Relaxed structures from a DFT study of the reaction Si-H* + Zr(NMe2)4 → Si-Zr(NMe2)3* + HNMe2 (ligand exchange on a hydrogen-ended surface) on Si(100)-(2×1), with one H on each dimer atom

They can include metastable forms and reference structures, such as a clean host or a free molecule. Learned potentials proposed many of the starting structures, and made any amorphous part.

A slab (C8H48N4Si56Zr), relaxed in r2SCAN+rVV10 with the first 32 atoms held:
117
Lattice="10.8715 0 0 0 10.8715 0 0 0 30" pbc="T T F"
H 0.806 0.806 6.005
H 6.239 0.804 6
H 1.912 1.912 6.005
H 7.35 1.914 6
H 3.524 3.524 6.005
H 8.957 3.522 6
H 4.63 4.63 6.005
H 10.068 4.632 6
H 0.804 6.239 6
H 6.242 6.242 6.005
H 7.348 7.348 6.005
H 1.914 7.35 6
H 3.522 8.957 6
H 8.959 8.959 6.005
H 4.632 10.068 6
H 10.066 10.066 6.005
Si 0 0 6.928
Si 5.436 0 6.928
Si 2.718 2.718 6.928
Si 8.154 2.718 6.928
Si 0 5.436 6.928
Si 5.436 5.436 6.928
Si 2.718 8.154 6.928
Si 8.154 8.154 6.928
Si 4.077 1.359 8.287
Si 9.513 1.359 8.287
Si 1.359 4.077 8.287
Si 6.795 4.077 8.287
Si 4.077 6.795 8.287
Si 9.513 6.795 8.287
Si 1.359 9.513 8.287
Si 6.795 9.513 8.287
Si 8.129 0.024 9.643
Si 5.46 2.693 9.644
Si 10.848 2.742 9.643
Si 8.176 5.413 9.643
Si 2.697 5.456 9.643
Si 0.023 8.131 9.644
Si 5.413 8.178 9.643
Si 2.741 10.849 9.643
Si 1.36 1.362 10.916
Si 4.079 4.074 10.92
Si 6.794 6.795 10.917
Si 9.51 9.514 10.917
Si 6.794 1.357 11.087
Si 9.508 4.074 11.083
Si 1.361 6.793 11.08
Si 4.08 9.518 11.083
Si 10.868 0.005 12.227
Si 2.722 2.714 12.238
Si 5.438 5.435 12.235
Si 8.151 8.154 12.233
Si 5.437 0.002 12.495
Si 8.149 2.716 12.489
Si -0.001 5.432 12.476
Si 2.723 8.155 12.476
Si 9.59 1.288 13.729
Si 4.001 1.435 13.743
Si 1.43 3.999 13.718
Si 6.717 4.152 13.733
Si 4.157 6.725 13.721
Si 9.439 6.867 13.715
Si 6.867 9.431 13.735
Si 1.285 9.589 13.705
Si 2.202 0.499 14.939
Si 0.516 2.205 14.941
Si 4.907 3.251 14.945
Si 3.207 4.947 14.932
Si 7.657 5.939 14.941
Si 5.954 7.631 14.949
Si 10.382 8.649 14.928
Si 8.681 10.346 14.921
H 2.53 0.116 16.343
H 0.177 2.571 16.345
H 2.831 5.323 16.329
H 8.032 5.581 16.34
H 10.785 8.265 16.308
H 8.305 10.736 16.314
H 5.255 2.919 16.356
H 5.592 7.969 16.354
H 6.017 0.583 16.497
H 4.874 10.108 16.562
H 7.508 2.159 16.711
H 8.942 3.19 16.712
C 5.404 10.856 17.177
C 8.203 2.695 17.364
H 4.63 0.649 17.595
H 7.633 3.5 17.858
H 9.666 7.254 17.982
N 6.207 10.236 18.199
N 8.827 1.803 18.31
H 0.659 8.945 18.268
H 8.05 7.704 18.541
H 4.943 8.561 18.486
H 10.606 2.928 18.568
C 9.118 7.824 18.747
N 9.483 9.223 18.743
Zr 8.13 10.772 18.786
C 0.016 9.427 19.02
H 0.259 10.494 19.02
C 5.402 9.385 19.053
C 9.773 2.506 19.151
H 4.583 9.945 19.532
H 9.297 3.343 19.686
H 9.334 7.347 19.717
H 6.01 8.946 19.849
H 10.196 1.835 19.903
H 0.301 9.015 20.001
H 6.84 1.775 20.524
N 7.974 0.029 20.831
C 7.19 1.135 21.342
H 9.039 9.222 21.47
H 6.301 0.79 21.894
C 8.45 10.041 21.885
H 7.773 1.77 22.026
H 7.621 9.603 22.464
H 9.084 10.586 22.603

A slab (C8H48N4Si56Zr), relaxed in r2SCAN+rVV10 with the first 32 atoms held:
117
Lattice="10.8715 0 0 0 10.8715 0 0 0 30" pbc="T T F"
H 0.806 0.806 6.005
H 6.239 0.804 6
H 1.912 1.912 6.005
H 7.35 1.914 6
H 3.524 3.524 6.005
H 8.957 3.522 6
H 4.63 4.63 6.005
H 10.068 4.632 6
H 0.804 6.239 6
H 6.242 6.242 6.005
H 7.348 7.348 6.005
H 1.914 7.35 6
H 3.522 8.957 6
H 8.959 8.959 6.005
H 4.632 10.068 6
H 10.066 10.066 6.005
Si 0 0 6.928
Si 5.436 0 6.928
Si 2.718 2.718 6.928
Si 8.154 2.718 6.928
Si 0 5.436 6.928
Si 5.436 5.436 6.928
Si 2.718 8.154 6.928
Si 8.154 8.154 6.928
Si 4.077 1.359 8.287
Si 9.513 1.359 8.287
Si 1.359 4.077 8.287
Si 6.795 4.077 8.287
Si 4.077 6.795 8.287
Si 9.513 6.795 8.287
Si 1.359 9.513 8.287
Si 6.795 9.513 8.287
Si 8.13 0.026 9.644
Si 5.462 2.692 9.642
Si 10.848 2.739 9.645
Si 8.178 5.411 9.644
Si 2.696 5.458 9.642
Si 0.02 8.133 9.643
Si 5.412 8.177 9.643
Si 2.741 10.849 9.644
Si 1.358 1.358 10.921
Si 4.079 4.072 10.912
Si 6.794 6.794 10.914
Si 9.512 9.518 10.919
Si 6.799 1.362 11.089
Si 9.51 4.071 11.086
Si 1.355 6.794 11.078
Si 4.08 9.516 11.084
Si 10.87 0.002 12.243
Si 2.722 2.717 12.231
Si 5.44 5.427 12.226
Si 8.147 8.16 12.227
Si 5.441 0.004 12.488
Si 8.156 2.716 12.501
Si 10.869 5.433 12.479
Si 2.713 8.155 12.473
Si 9.59 1.277 13.748
Si 4.007 1.439 13.728
Si 1.435 3.999 13.718
Si 6.72 4.159 13.739
Si 4.145 6.713 13.697
Si 9.433 6.875 13.707
Si 6.872 9.44 13.732
Si 1.286 9.586 13.727
Si 2.224 0.5 14.944
Si 0.526 2.205 14.945
Si 4.918 3.238 14.946
Si 3.217 4.939 14.934
Si 7.64 5.971 14.934
Si 5.92 7.644 14.919
Si 10.37 8.646 14.939
Si 8.667 10.349 14.964
H 2.605 0.127 16.339
H 0.19 2.591 16.346
H 5.278 2.876 16.349
H 2.841 5.327 16.327
H 8.02 5.665 16.341
H 5.505 7.971 16.312
H 10.756 8.225 16.318
H 8.291 10.717 16.365
H 7.675 3.245 16.536
H 5.777 10.46 16.49
H 8.848 2.072 17.145
C 8.32 3.001 17.396
H 5.221 0.919 17.518
H 9.081 3.795 17.47
C 5.533 10.745 17.529
H 0.196 10.68 17.608
H 7.418 8.71 17.722
H 4.67 10.131 17.83
H 9.875 9.542 18.25
H 6.186 4.408 18.263
N 6.647 10.57 18.423
C 10.578 10.328 18.534
N 7.563 2.848 18.62
C 7.016 9.188 18.632
H 0.498 1.984 18.739
C 6.907 4.066 19.022
H 6.166 8.58 18.974
N 9.905 0.527 19.223
H 7.625 4.889 19.17
H 0.493 9.867 19.152
Zr 7.895 0.987 19.422
H 7.796 9.108 19.405
C 10.82 1.582 19.606
H 6.367 3.915 19.958
H 10.281 2.422 20.063
H 0.696 1.236 20.336
H 5.28 0.745 20.963
N 7.311 1.072 21.393
C 5.939 0.897 21.823
H 9.236 1.382 22.175
H 5.573 1.775 22.375
H 5.827 0.026 22.487
C 8.204 1.266 22.515
H 7.939 2.162 23.096
H 8.18 0.411 23.208

A slab (C8H48N4Si56Zr), relaxed in r2SCAN+rVV10 with the first 32 atoms held:
117
Lattice="10.8715 0 0 0 10.8715 0 0 0 30" pbc="T T F"
H 0.806 0.806 6.005
H 6.239 0.804 6
H 1.912 1.912 6.005
H 7.35 1.914 6
H 3.524 3.524 6.005
H 8.957 3.522 6
H 4.63 4.63 6.005
H 10.068 4.632 6
H 0.804 6.239 6
H 6.242 6.242 6.005
H 7.348 7.348 6.005
H 1.914 7.35 6
H 3.522 8.957 6
H 8.959 8.959 6.005
H 4.632 10.068 6
H 10.066 10.066 6.005
Si 0 0 6.928
Si 5.436 0 6.928
Si 2.718 2.718 6.928
Si 8.154 2.718 6.928
Si 0 5.436 6.928
Si 5.436 5.436 6.928
Si 2.718 8.154 6.928
Si 8.154 8.154 6.928
Si 4.077 1.359 8.287
Si 9.513 1.359 8.287
Si 1.359 4.077 8.287
Si 6.795 4.077 8.287
Si 4.077 6.795 8.287
Si 9.513 6.795 8.287
Si 1.359 9.513 8.287
Si 6.795 9.513 8.287
Si 8.129 0.022 9.644
Si 5.46 2.693 9.643
Si 10.851 2.739 9.644
Si 8.177 5.412 9.642
Si 2.694 5.459 9.643
Si 0.023 8.133 9.644
Si 5.411 8.18 9.643
Si 2.741 10.848 9.644
Si 1.361 1.357 10.921
Si 4.077 4.074 10.914
Si 6.795 6.796 10.913
Si 9.512 9.515 10.92
Si 6.79 1.353 11.086
Si 9.512 4.074 11.08
Si 1.362 6.8 11.082
Si 4.077 9.517 11.088
Si 10.868 0.004 12.239
Si 2.727 2.712 12.236
Si 5.431 5.44 12.223
Si 8.152 8.152 12.231
Si 8.152 2.711 12.48
Si 0.001 5.438 12.471
Si 2.719 8.161 12.489
Si 5.433 10.87 12.499
Si 9.582 1.283 13.735
Si 1.439 4.008 13.705
Si 6.713 4.15 13.704
Si 4.159 6.725 13.725
Si 9.441 6.866 13.715
Si 6.875 9.431 13.731
Si 1.278 9.592 13.732
Si 3.998 1.433 13.751
Si 0.501 2.237 14.933
Si 4.926 3.246 14.941
Si 3.218 4.939 14.933
Si 7.655 5.923 14.923
Si 5.96 7.632 14.947
Si 10.362 8.652 14.944
Si 8.663 10.353 14.949
Si 2.188 0.518 14.957
H 0.143 2.659 16.319
H 5.314 2.922 16.345
H 2.836 5.312 16.329
H 8.035 5.509 16.306
H 10.733 8.261 16.338
H 2.526 0.142 16.362
H 5.606 7.992 16.351
H 5.1 10.48 16.398
H 8.289 10.691 16.355
H 6.317 0.764 16.967
H 10.469 0.407 17.169
C 5.483 0.138 17.289
H 8.655 2.18 17.502
H 4.671 0.802 17.629
H 4.337 8.679 18.073
C 10.343 0.194 18.245
N 5.897 10.097 18.32
H 8.874 6.42 18.357
H 7.17 6.891 18.418
H 10.604 10.016 18.396
C 8.641 1.853 18.556
N 8.997 0.458 18.686
H 0.21 0.815 18.776
C 4.791 9.32 18.844
H 7.629 2.036 18.937
C 8.087 6.825 19.009
H 9.327 2.51 19.111
H 3.995 9.962 19.251
Zr 7.619 9.989 19.444
N 8.446 8.123 19.526
H 10.531 7.767 19.696
H 5.127 8.662 19.656
H 7.924 6.095 19.815
C 9.672 8.1 20.297
H 5.855 1.238 20.546
H 9.915 9.104 20.676
H 9.599 7.436 21.172
N 7.035 10.564 21.347
C 6.168 0.837 21.516
H 5.251 0.575 22.068
H 6.658 1.653 22.071
H 8.042 9.108 22.473
C 7.407 9.986 22.617
H 6.524 9.664 23.191
H 7.958 10.699 23.249

A slab (C8H48N4Si56Zr), relaxed in r2SCAN+rVV10 with the first 32 atoms held:
117
Lattice="10.8715 0 0 0 10.8715 0 0 0 30" pbc="T T F"
H 0.806 0.806 6.006
H 6.239 0.804 6
H 1.912 1.912 6.006
H 7.35 1.914 6
H 3.524 3.524 6.006
H 8.957 3.522 6
H 4.63 4.63 6.006
H 10.068 4.632 6
H 0.804 6.239 6
H 6.242 6.242 6.006
H 7.348 7.348 6.006
H 1.914 7.35 6
H 3.522 8.957 6
H 8.959 8.959 6.006
H 4.632 10.068 6
H 10.066 10.066 6.006
Si 0 0 6.928
Si 5.436 0 6.928
Si 2.718 2.718 6.928
Si 8.154 2.718 6.928
Si 0 5.436 6.928
Si 5.436 5.436 6.928
Si 2.718 8.154 6.928
Si 8.154 8.154 6.928
Si 4.077 1.359 8.287
Si 9.513 1.359 8.287
Si 1.359 4.077 8.287
Si 6.795 4.077 8.287
Si 4.077 6.795 8.287
Si 9.513 6.795 8.287
Si 1.359 9.513 8.287
Si 6.795 9.513 8.287
Si 8.131 0.022 9.645
Si 5.461 2.692 9.643
Si 10.847 2.743 9.643
Si 8.176 5.414 9.644
Si 2.694 5.46 9.643
Si 0.021 8.132 9.644
Si 5.415 8.177 9.644
Si 2.743 10.848 9.642
Si 1.359 1.359 10.912
Si 4.078 4.077 10.912
Si 6.797 6.796 10.922
Si 9.511 9.511 10.923
Si 6.797 1.357 11.086
Si 9.509 4.077 11.085
Si 1.356 6.795 11.083
Si 4.081 9.515 11.083
Si 0.002 0.003 12.229
Si 2.718 2.719 12.224
Si 5.437 5.432 12.229
Si 8.152 8.155 12.246
Si 8.153 2.716 12.49
Si 10.865 5.438 12.484
Si 2.719 8.156 12.477
Si 5.441 10.87 12.491
Si 9.592 1.279 13.726
Si 4 1.439 13.718
Si 1.431 4 13.713
Si 6.715 4.151 13.729
Si 4.152 6.719 13.712
Si 9.435 6.87 13.739
Si 6.873 9.438 13.746
Si 1.287 9.591 13.716
Si 2.218 0.506 14.937
Si 0.513 2.211 14.938
Si 4.909 3.237 14.936
Si 3.212 4.938 14.93
Si 5.933 7.638 14.946
Si 10.377 8.664 14.944
Si 7.641 5.936 14.953
Si 8.674 10.365 14.955
H 2.618 0.117 16.322
H 0.14 2.606 16.328
H 5.25 2.878 16.341
H 2.834 5.312 16.327
H 8.013 5.54 16.343
H 5.514 7.999 16.333
H 10.776 8.302 16.337
H 8.347 10.755 16.36
H 7.861 2.357 16.476
H 6.126 0.564 17.188
H 8.408 7.933 17.23
C 7.986 2.543 17.56
H 9.006 2.893 17.723
H 7.295 3.359 17.818
H 7.134 9.021 17.791
H 0.19 10.832 17.779
H 1.252 1.325 18.148
C 7.918 8.341 18.132
C 6.37 0.885 18.216
N 7.73 1.361 18.339
H 5.637 1.654 18.503
C 0.766 0.44 18.583
H 7.428 7.49 18.632
H 10.433 7.644 18.66
H 6.197 0.022 18.876
H 1.564 10.607 18.871
N 8.853 9.017 18.992
C 9.879 8.121 19.484
Zr 8.84 0.14 19.568
N 10.785 0.787 19.7
H 9.457 7.314 20.102
H 10.607 8.663 20.096
H 1.128 2.348 20.441
C 0.653 1.412 20.772
H 1.457 0.76 21.148
H 7.034 2.122 21.158
N 8.056 0.317 21.46
H 10.859 1.645 21.605
C 7.191 1.373 21.938
H 8.908 9.369 22.078
H 6.205 0.986 22.24
C 8.259 10.162 22.461
H 7.619 1.882 22.814
H 7.311 9.693 22.766
H 8.73 10.569 23.368

A slab (C6H41N3Si56Zr), relaxed in r2SCAN+rVV10 with the first 32 atoms held:
107
Lattice="10.8715 0 0 0 10.8715 0 0 0 30" pbc="T T F"
H 0.806 0.806 6.005
H 6.239 0.804 6
H 1.912 1.912 6.005
H 7.35 1.914 6
H 3.524 3.524 6.005
H 8.957 3.522 6
H 4.63 4.63 6.005
H 10.068 4.632 6
H 0.804 6.239 6
H 6.242 6.242 6.005
H 7.348 7.348 6.005
H 1.914 7.35 6
H 3.522 8.957 6
H 8.959 8.959 6.005
H 4.632 10.068 6
H 10.066 10.066 6.005
Si 0 0 6.928
Si 5.436 0 6.928
Si 2.718 2.718 6.928
Si 8.154 2.718 6.928
Si 0 5.436 6.928
Si 5.436 5.436 6.928
Si 2.718 8.154 6.928
Si 8.154 8.154 6.928
Si 4.077 1.359 8.287
Si 9.513 1.359 8.287
Si 1.359 4.077 8.287
Si 6.795 4.077 8.287
Si 4.077 6.795 8.287
Si 9.513 6.795 8.287
Si 1.359 9.513 8.287
Si 6.795 9.513 8.287
Si 8.127 0.023 9.643
Si 5.462 2.691 9.642
Si 10.85 2.743 9.642
Si 8.177 5.412 9.646
Si 2.695 5.457 9.642
Si 0.02 8.133 9.642
Si 5.413 8.178 9.643
Si 2.744 10.848 9.646
Si 1.358 1.36 10.916
Si 4.079 4.072 10.913
Si 6.797 6.801 10.916
Si 9.506 9.512 10.916
Si 6.793 1.356 11.089
Si 9.513 4.073 11.087
Si 1.358 6.795 11.078
Si 4.085 9.515 11.09
Si 10.854 0.012 12.223
Si 2.724 2.714 12.233
Si 5.436 5.438 12.221
Si 8.146 8.162 12.242
Si 8.161 2.704 12.488
Si 10.87 5.443 12.481
Si 2.714 8.156 12.475
Si 5.451 10.861 12.505
Si 9.559 1.244 13.745
Si 4.004 1.427 13.734
Si 1.436 4.003 13.713
Si 6.725 4.155 13.706
Si 4.152 6.72 13.713
Si 9.439 6.884 13.725
Si 1.264 9.592 13.695
Si 6.915 9.457 13.764
Si 2.184 0.504 14.918
Si 0.494 2.209 14.907
Si 4.934 3.237 14.924
Si 3.224 4.931 14.934
Si 7.65 5.941 14.931
Si 5.948 7.642 14.924
Si 10.34 8.702 14.926
Si 8.623 10.415 15.115
H 2.497 0.111 16.327
H 0.168 2.585 16.314
H 5.345 2.887 16.317
H 2.854 5.304 16.334
H 8.015 5.556 16.333
H 5.551 7.96 16.331
H 10.835 8.255 16.263
H 4.661 0.664 16.842
H 5.68 10.104 16.914
C 5.234 0.03 17.527
Zr 8.081 10.854 17.843
H 8.275 2.654 17.962
H 9.973 3.115 17.982
N 6.259 0.784 18.22
H 9.414 7.375 18.183
H 4.526 10.424 18.221
H 10.155 8.962 18.339
C 9.217 2.524 18.513
H 5.133 2.551 18.484
H 6.953 7.164 18.487
N 9.592 1.118 18.586
H 0.8 1.441 18.643
N 8.061 8.956 18.565
C 9.356 8.325 18.732
H 6.022 8.608 18.918
C 6.986 8.113 19.04
C 5.719 1.824 19.062
C 0.008 0.934 19.213
H 0.262 10.746 19.273
H 9.08 2.963 19.512
H 6.52 2.361 19.573
H 5.054 1.402 19.828
H 9.574 8.124 19.791
H 7.113 7.872 20.105
H 0.019 1.344 20.233

A slab (C6H41N3Si56Zr), relaxed in r2SCAN+rVV10 with the first 32 atoms held:
107
Lattice="10.8715 0 0 0 10.8715 0 0 0 30" pbc="T T F"
H 0.806 0.806 6.005
H 6.239 0.804 6
H 1.912 1.912 6.005
H 7.35 1.914 6
H 3.524 3.524 6.005
H 8.957 3.522 6
H 4.63 4.63 6.005
H 10.068 4.632 6
H 0.804 6.239 6
H 6.242 6.242 6.005
H 7.348 7.348 6.005
H 1.914 7.35 6
H 3.522 8.957 6
H 8.959 8.959 6.005
H 4.632 10.068 6
H 10.066 10.066 6.005
Si 0 0 6.928
Si 5.436 0 6.928
Si 2.718 2.718 6.928
Si 8.154 2.718 6.928
Si 0 5.436 6.928
Si 5.436 5.436 6.928
Si 2.718 8.154 6.928
Si 8.154 8.154 6.928
Si 4.077 1.359 8.287
Si 9.513 1.359 8.287
Si 1.359 4.077 8.287
Si 6.795 4.077 8.287
Si 4.077 6.795 8.287
Si 9.513 6.795 8.287
Si 1.359 9.513 8.287
Si 6.795 9.513 8.287
Si 8.13 0.024 9.643
Si 5.463 2.689 9.64
Si 10.849 2.742 9.644
Si 8.177 5.414 9.647
Si 2.694 5.459 9.641
Si 0.018 8.133 9.642
Si 5.411 8.178 9.643
Si 2.744 10.848 9.646
Si 1.358 1.357 10.918
Si 4.078 4.07 10.906
Si 6.797 6.802 10.919
Si 9.509 9.515 10.92
Si 6.797 1.358 11.087
Si 9.512 4.074 11.088
Si 1.353 6.795 11.076
Si 4.083 9.515 11.089
Si 10.865 0.004 12.235
Si 2.72 2.717 12.228
Si 5.437 5.428 12.216
Si 8.14 8.173 12.244
Si 8.165 2.705 12.492
Si 10.867 5.444 12.483
Si 2.706 8.156 12.472
Si 5.452 10.866 12.497
Si 9.568 1.243 13.744
Si 4.007 1.432 13.718
Si 1.433 4.002 13.716
Si 6.724 4.151 13.714
Si 4.142 6.711 13.69
Si 9.435 6.893 13.718
Si 1.267 9.582 13.722
Si 6.906 9.47 13.771
Si 2.211 0.501 14.922
Si 0.509 2.198 14.913
Si 4.926 3.233 14.924
Si 3.223 4.934 14.93
Si 7.634 5.962 14.913
Si 5.926 7.642 14.896
Si 10.325 8.7 14.944
Si 8.622 10.425 15.116
H 2.571 0.136 16.331
H 0.19 2.551 16.328
H 5.31 2.867 16.32
H 2.855 5.315 16.329
H 7.978 5.641 16.33
H 5.51 7.902 16.305
H 10.767 8.233 16.295
H 7.696 2.743 16.847
H 9.191 3.677 16.835
H 4.86 10.145 17.266
C 8.49 3.15 17.495
H 6.39 9.359 17.627
Zr 8.249 0.332 17.813
C 5.657 10.081 18.018
H 4.516 1.632 18.13
N 9.145 2.094 18.244
H 8.017 3.894 18.152
H 10.856 10.61 18.159
N 6.284 0.494 18.258
H 0.123 8.879 18.449
H 0.103 3.102 18.536
C 5.374 1.474 18.798
C 10.539 9.8 18.834
H 5.879 2.431 18.933
H 5.234 9.647 18.936
N 9.09 9.703 18.883
C 10.191 2.586 19.108
H 8.991 7.637 19.278
H 10.654 1.763 19.655
H 7.543 8.564 19.713
C 8.633 8.593 19.685
H 4.977 1.151 19.772
H 9.794 3.301 19.841
H 0.096 10.011 19.823
H 8.998 8.668 20.719

A slab (C6H41N3Si56Zr), relaxed in r2SCAN+rVV10 with the first 32 atoms held:
107
Lattice="10.8715 0 0 0 10.8715 0 0 0 30" pbc="T T F"
H 0.806 0.806 6.005
H 6.239 0.804 6
H 1.912 1.912 6.005
H 7.35 1.914 6
H 3.524 3.524 6.005
H 8.957 3.522 6
H 4.63 4.63 6.005
H 10.068 4.632 6
H 0.804 6.239 6
H 6.242 6.242 6.005
H 7.348 7.348 6.005
H 1.914 7.35 6
H 3.522 8.957 6
H 8.959 8.959 6.005
H 4.632 10.068 6
H 10.066 10.066 6.005
Si 0 0 6.928
Si 5.436 0 6.928
Si 2.718 2.718 6.928
Si 8.154 2.718 6.928
Si 0 5.436 6.928
Si 5.436 5.436 6.928
Si 2.718 8.154 6.928
Si 8.154 8.154 6.928
Si 4.077 1.359 8.287
Si 9.513 1.359 8.287
Si 1.359 4.077 8.287
Si 6.795 4.077 8.287
Si 4.077 6.795 8.287
Si 9.513 6.795 8.287
Si 1.359 9.513 8.287
Si 6.795 9.513 8.287
Si 8.13 0.024 9.643
Si 5.463 2.689 9.64
Si 10.849 2.742 9.644
Si 8.177 5.413 9.647
Si 2.694 5.458 9.641
Si 0.018 8.133 9.642
Si 5.411 8.178 9.643
Si 2.744 10.848 9.646
Si 1.357 1.357 10.918
Si 4.078 4.07 10.907
Si 6.797 6.802 10.919
Si 9.508 9.515 10.92
Si 6.797 1.357 11.087
Si 9.512 4.075 11.088
Si 1.354 6.795 11.076
Si 4.082 9.515 11.09
Si 10.864 0.005 12.234
Si 2.72 2.717 12.228
Si 5.437 5.429 12.216
Si 8.14 8.172 12.244
Si 8.164 2.705 12.491
Si 10.867 5.444 12.483
Si 2.706 8.156 12.474
Si 5.452 10.865 12.498
Si 9.567 1.244 13.745
Si 4.007 1.431 13.719
Si 1.434 4.002 13.716
Si 6.724 4.151 13.711
Si 4.143 6.712 13.693
Si 9.435 6.892 13.719
Si 1.266 9.583 13.72
Si 6.906 9.469 13.771
Si 2.207 0.503 14.921
Si 0.508 2.2 14.912
Si 4.928 3.233 14.922
Si 3.224 4.932 14.93
Si 7.636 5.958 14.914
Si 5.929 7.641 14.9
Si 10.325 8.7 14.943
Si 8.62 10.425 15.118
H 2.561 0.14 16.331
H 0.193 2.551 16.328
H 5.321 2.867 16.316
H 2.856 5.313 16.329
H 7.981 5.629 16.33
H 5.517 7.904 16.31
H 10.774 8.233 16.291
H 7.734 2.799 16.894
H 9.257 3.684 16.909
H 4.778 10.332 17.161
C 8.541 3.158 17.553
H 6.252 9.457 17.553
Zr 8.198 0.339 17.807
C 5.546 10.209 17.937
N 6.234 0.579 18.225
H 4.517 1.801 18.166
H 8.092 3.895 18.235
H 10.773 10.447 18.207
N 9.163 2.058 18.268
H 10.778 8.708 18.481
H 0.156 2.989 18.583
C 5.379 1.582 18.811
H 5.069 9.78 18.83
N 8.933 9.666 18.892
C 10.385 9.656 18.867
H 5.931 2.511 18.965
C 10.225 2.49 19.143
H 8.677 7.614 19.297
H 10.656 1.637 19.67
H 7.292 8.649 19.695
C 8.381 8.597 19.69
H 4.989 1.248 19.782
H 9.856 3.203 19.893
H 10.81 9.824 19.867
H 8.729 8.653 20.731

A slab (C6H41N3Si56Zr), relaxed in r2SCAN+rVV10 with the first 32 atoms held:
107
Lattice="10.8715 0 0 0 10.8715 0 0 0 30" pbc="T T F"
H 0.806 0.806 6.006
H 6.239 0.804 6
H 1.912 1.912 6.006
H 7.35 1.914 6
H 3.524 3.524 6.006
H 8.957 3.522 6
H 4.63 4.63 6.006
H 10.068 4.632 6
H 0.804 6.239 6
H 6.242 6.242 6.006
H 7.348 7.348 6.006
H 1.914 7.35 6
H 3.522 8.957 6
H 8.959 8.959 6.006
H 4.632 10.068 6
H 10.066 10.066 6.006
Si 0 0 6.928
Si 5.436 0 6.928
Si 2.718 2.718 6.928
Si 8.154 2.718 6.928
Si 0 5.436 6.928
Si 5.436 5.436 6.928
Si 2.718 8.154 6.928
Si 8.154 8.154 6.928
Si 4.077 1.359 8.287
Si 9.513 1.359 8.287
Si 1.359 4.077 8.287
Si 6.795 4.077 8.287
Si 4.077 6.795 8.287
Si 9.513 6.795 8.287
Si 1.359 9.513 8.287
Si 6.795 9.513 8.287
Si 8.131 0.025 9.643
Si 5.464 2.69 9.641
Si 10.849 2.741 9.645
Si 8.177 5.413 9.647
Si 2.695 5.459 9.641
Si 0.019 8.133 9.642
Si 5.412 8.177 9.644
Si 2.744 10.848 9.646
Si 1.357 1.356 10.919
Si 4.079 4.071 10.907
Si 6.796 6.8 10.919
Si 9.51 9.515 10.919
Si 6.798 1.36 11.088
Si 9.511 4.072 11.089
Si 1.354 6.795 11.076
Si 4.083 9.516 11.089
Si 10.866 0.003 12.237
Si 2.72 2.718 12.226
Si 5.438 5.427 12.22
Si 8.141 8.172 12.239
Si 8.164 2.704 12.498
Si 10.866 5.442 12.481
Si 2.707 8.156 12.472
Si 5.454 10.868 12.496
Si 9.569 1.24 13.75
Si 4.007 1.434 13.716
Si 1.433 4.001 13.714
Si 6.723 4.151 13.722
Si 4.143 6.714 13.692
Si 9.433 6.89 13.714
Si 1.27 9.581 13.723
Si 6.908 9.47 13.764
Si 2.216 0.499 14.922
Si 0.513 2.196 14.913
Si 4.919 3.235 14.928
Si 3.218 4.937 14.928
Si 7.633 5.967 14.916
Si 5.926 7.65 14.896
Si 10.326 8.693 14.94
Si 8.622 10.414 15.115
H 2.585 0.135 16.329
H 0.197 2.554 16.327
H 5.289 2.864 16.328
H 2.845 5.322 16.325
H 7.984 5.648 16.333
H 5.516 7.936 16.302
H 10.762 8.219 16.29
H 7.652 2.621 16.819
H 9.109 3.61 16.754
C 8.441 3.076 17.442
H 4.893 9.937 17.58
Zr 8.33 0.26 17.838
H 6.44 9.17 17.912
H 7.95 3.821 18.085
H 0.108 10.694 18.076
H 4.604 1.485 18.22
N 9.148 2.07 18.208
H 0.35 8.968 18.327
C 5.736 9.929 18.283
N 6.377 0.355 18.367
H 0.057 3.172 18.464
C 10.74 9.858 18.75
C 5.489 1.379 18.863
H 5.997 2.343 18.899
N 9.301 9.683 18.871
C 10.179 2.625 19.052
H 9.334 7.611 19.248
H 5.366 9.589 19.261
H 10.688 1.833 19.603
C 8.947 8.544 19.682
H 0.338 10.076 19.721
H 9.755 3.329 19.781
H 7.863 8.456 19.767
H 5.135 1.139 19.875
H 9.359 8.63 20.697
